Relaxed structures: I41/amd YSi2(001) on P63/mmc Ru(10-11)

7 cells of YSi2(001) on 8 of Ru(10-11), with [1-10] along [1-210]; the film is strained by −0.5% and −3.4% in the plane and +2.8% along its normal. The learned potential PET-MAD placed the film on the substrate, for up to three pairs of terminations. DFT then relaxed up to 6 Å on each side of the interface, with the rest of the substrate held and the rest of the film rigid, and the same atoms of each slab alone.

The interface (96 Ru, 56 Si and 28 Y atoms), relaxed in r2SCAN+rVV10:
180
Lattice="-5.3983 0 0 2.6992 -19.461 0 0 0 38.4" pbc="T T F"
Ru -2.7 -14.769 6.6
Ru -0.001 -14.769 6.6
Ru -1.351 -9.904 6.6
Ru 1.348 -9.904 6.6
Ru -2.7 -5.038 6.6
Ru -0.001 -5.038 6.6
Ru -4.05 -0.173 6.6
Ru -1.351 -0.173 6.6
Ru -1.35 -16.989 6.884
Ru 1.35 -16.989 6.884
Ru -2.699 -12.124 6.884
Ru 0 -12.124 6.884
Ru -4.049 -7.259 6.884
Ru -1.35 -7.259 6.884
Ru -2.699 -2.393 6.884
Ru 0 -2.393 6.884
Ru -2.701 -18.543 8.556
Ru -0.002 -18.543 8.556
Ru -1.352 -13.678 8.556
Ru 1.348 -13.678 8.556
Ru -2.701 -8.813 8.556
Ru -0.002 -8.813 8.556
Ru -4.051 -3.947 8.556
Ru -1.352 -3.947 8.556
Ru -2.7 -15.917 8.86
Ru 0 -15.917 8.86
Ru -1.35 -11.052 8.86
Ru 1.349 -11.052 8.86
Ru -2.7 -6.187 8.86
Ru 0 -6.187 8.86
Ru -4.049 -1.321 8.86
Ru -1.35 -1.321 8.86
Ru -1.35 -17.404 10.61
Ru 1.349 -17.404 10.61
Ru -2.7 -12.539 10.61
Ru -0.001 -12.539 10.61
Ru -4.049 -7.674 10.61
Ru -1.35 -7.674 10.61
Ru -2.7 -2.808 10.61
Ru -0.001 -2.808 10.61
Ru -1.35 -14.784 10.946
Ru 1.349 -14.784 10.946
Ru -2.7 -9.919 10.946
Ru 0 -9.919 10.946
Ru -4.049 -5.054 10.946
Ru -1.35 -5.054 10.946
Ru -2.7 -0.189 10.946
Ru 0 -0.189 10.946
Ru -1.353 -11.421 12.611
Ru 1.351 -11.421 12.609
Ru -2.703 -6.53 12.629
Ru -0.002 -6.532 12.636
Ru -2.705 -16.283 12.661
Ru -0.008 -16.282 12.654
Ru -4.042 -1.677 12.666
Ru -1.342 -1.673 12.673
Ru -4.058 -8.784 12.948
Ru -1.358 -8.771 12.95
Ru -1.357 -18.519 13.004
Ru 1.338 -18.515 13.014
Ru -2.693 -13.663 12.979
Ru -0.004 -13.658 12.974
Ru -2.687 -3.917 12.995
Ru 0.018 -3.914 13.006
Ru -2.705 -10.252 14.603
Ru -0.019 -10.259 14.584
Ru -1.342 -15.103 14.73
Ru 1.329 -15.128 14.685
Ru -4.036 -5.396 14.727
Ru -1.341 -5.404 14.695
Ru 0.013 -0.541 14.717
Ru -2.705 -0.517 14.753
Ru -1.33 -12.493 15.022
Ru 1.329 -12.493 15.014
Ru -2.726 -7.641 14.97
Ru -0.021 -7.639 15.003
Ru -2.707 -17.358 15.1
Ru -0.055 -17.37 15.095
Ru -3.989 -2.817 15.09
Ru -1.316 -2.803 15.108
Ru -2.723 -13.947 16.648
Ru -4.093 -9.203 16.584
Ru -1.338 -9.225 16.607
Ru 1.361 -18.865 16.738
Ru -1.358 -18.927 16.824
Ru -0.007 -14.016 16.761
Ru -2.662 -4.394 16.778
Ru 0.002 -4.377 16.802
Ru -2.701 -11.349 16.979
Ru 0.086 -11.337 16.96
Ru -1.423 -6.67 17.019
Ru -1.47 -16.203 17.128
Ru 1.283 -16.244 17.102
Ru -4.085 -6.651 17.098
Ru -2.589 -1.702 17.13
Ru 0.096 -1.747 17.07
Si -1.227 -12.68 18.289
Si -2.803 -8.39 18.288
Si -0.18 -17.662 18.416
Si -3.837 -3.265 18.417
Si -3.072 -14.865 18.696
Si -0.219 -5.823 18.738
Si -0.962 -0.559 18.704
Y -0.255 -8.912 19.433
Y -3.447 -11.855 19.75
Y -0.947 -3.27 19.735
Y 2.271 -17.445 19.902
Y -0.413 -14.826 19.889
Y -3.047 -6.103 19.912
Y -3.535 -0.705 19.898
Si -0.676 -11.869 20.662
Si -3.047 -8.987 20.672
Si -0.494 -17.456 20.876
Si -3.522 -3.458 20.862
Si -3.184 -14.598 21.022
Si -0.427 -6.162 21.041
Si -0.744 -0.717 21.03
Si -1.863 -10.434 22.123
Si 0.72 -13.153 22.192
Si 0.935 -7.718 22.152
Si -1.924 -4.743 22.247
Si 0.74 -18.753 22.315
Si -1.845 -16.058 22.275
Si -4.721 -2.088 22.275
Y -1.91 -13.209 23.426
Y -1.85 -7.657 23.393
Y -1.926 -18.791 23.504
Y 0.807 -15.994 23.474
Y 0.809 -10.441 23.466
Y -4.577 -4.884 23.48
Y -1.942 -2.099 23.528
Si 0.798 -18.787 24.673
Si -1.902 -16.007 24.673
Si 0.798 -13.227 24.673
Si -1.902 -10.447 24.673
Si 0.798 -7.666 24.673
Si -1.902 -4.886 24.673
Si -4.601 -2.106 24.673
Si 2.149 -17.398 25.99
Si -0.55 -14.618 25.99
Si -3.249 -11.837 25.99
Si -0.55 -9.057 25.99
Si -3.249 -6.277 25.99
Si -0.55 -3.497 25.99
Si -3.249 -0.717 25.99
Y -0.55 -17.399 27.123
Y -3.25 -14.619 27.123
Y -0.55 -11.839 27.123
Y -3.249 -9.058 27.123
Y -0.55 -6.278 27.123
Y -3.249 -3.498 27.123
Y -0.55 -0.718 27.123
Si 2.148 -17.401 28.327
Si -0.551 -14.621 28.327
Si -3.25 -11.841 28.327
Si -0.551 -9.06 28.327
Si -3.25 -6.28 28.327
Si -0.551 -3.5 28.327
Si -3.25 -0.72 28.327
Si -1.895 -18.785 29.62
Si 0.804 -16.005 29.62
Si -1.895 -13.225 29.62
Si 0.804 -10.445 29.62
Si -1.895 -7.665 29.62
Si -4.594 -4.885 29.62
Si -1.895 -2.104 29.62
Y 0.802 -18.785 30.797
Y -1.898 -16.005 30.797
Y 0.801 -13.225 30.797
Y -1.898 -10.445 30.797
Y 0.802 -7.665 30.797
Y -1.898 -4.885 30.797
Y -4.597 -2.104 30.797
Si -1.901 -18.785 31.922
Si 0.798 -16.005 31.922
Si -1.901 -13.225 31.922
Si 0.799 -10.445 31.922
Si -1.901 -7.665 31.922
Si -4.6 -4.885 31.922
Si -1.901 -2.104 31.922

The strained slab of I41/amd YSi2(001) alone (56 Si and 28 Y atoms), relaxed in r2SCAN+rVV10:
84
Lattice="-5.3983 0 0 2.6992 -19.461 0 0 0 26.88" pbc="T T F"
Si -0.562 -17.403 6.822
Si -3.261 -14.623 6.822
Si -0.562 -11.842 6.822
Si -3.261 -9.062 6.822
Si -0.562 -6.282 6.822
Si -3.261 -3.502 6.822
Si -0.562 -0.722 6.822
Y 2.137 -17.403 7.97
Y -0.562 -14.623 7.97
Y -3.261 -11.842 7.97
Y -0.562 -9.062 7.97
Y -3.261 -6.282 7.97
Y -0.562 -3.502 7.97
Y -3.261 -0.722 7.97
Si -0.562 -17.403 9.119
Si -3.261 -14.623 9.119
Si -0.562 -11.842 9.119
Si -3.261 -9.062 9.119
Si -0.562 -6.282 9.119
Si -3.261 -3.502 9.119
Si -0.562 -0.722 9.119
Si 0.787 -18.793 10.407
Si -1.912 -16.013 10.407
Si 0.787 -13.233 10.407
Si -1.912 -10.453 10.407
Si 0.787 -7.672 10.407
Si -1.912 -4.892 10.407
Si -4.611 -2.112 10.407
Y -1.912 -18.793 11.601
Y 0.787 -16.013 11.601
Y -1.912 -13.233 11.601
Y 0.788 -10.453 11.601
Y -1.912 -7.672 11.601
Y -4.611 -4.892 11.601
Y -1.912 -2.112 11.601
Si 0.787 -18.793 12.778
Si -1.912 -16.013 12.778
Si 0.787 -13.233 12.778
Si -1.912 -10.453 12.778
Si 0.787 -7.672 12.778
Si -1.912 -4.892 12.778
Si -4.611 -2.112 12.778
Si 2.139 -17.404 14.095
Si -0.56 -14.624 14.095
Si -3.259 -11.844 14.095
Si -0.56 -9.063 14.095
Si -3.259 -6.283 14.095
Si -0.56 -3.503 14.095
Si -3.259 -0.723 14.095
Y -0.56 -17.405 15.228
Y -3.26 -14.625 15.228
Y -0.56 -11.845 15.228
Y -3.26 -9.065 15.228
Y -0.561 -6.284 15.228
Y -3.26 -3.504 15.228
Y -0.56 -0.724 15.228
Si 2.138 -17.407 16.432
Si -0.561 -14.627 16.432
Si -3.26 -11.847 16.432
Si -0.561 -9.066 16.432
Si -3.26 -6.286 16.432
Si -0.561 -3.506 16.432
Si -3.26 -0.726 16.432
Si -1.905 -18.791 17.725
Si 0.794 -16.011 17.725
Si -1.905 -13.231 17.725
Si 0.794 -10.451 17.725
Si -1.905 -7.671 17.725
Si -4.604 -4.891 17.725
Si -1.905 -2.11 17.725
Y 0.791 -18.791 18.902
Y -1.908 -16.011 18.902
Y 0.791 -13.231 18.902
Y -1.908 -10.451 18.902
Y 0.791 -7.671 18.902
Y -1.908 -4.891 18.902
Y -4.607 -2.11 18.902
Si -1.911 -18.791 20.027
Si 0.788 -16.011 20.027
Si -1.911 -13.231 20.027
Si 0.788 -10.451 20.027
Si -1.911 -7.671 20.027
Si -4.61 -4.891 20.027
Si -1.911 -2.11 20.027
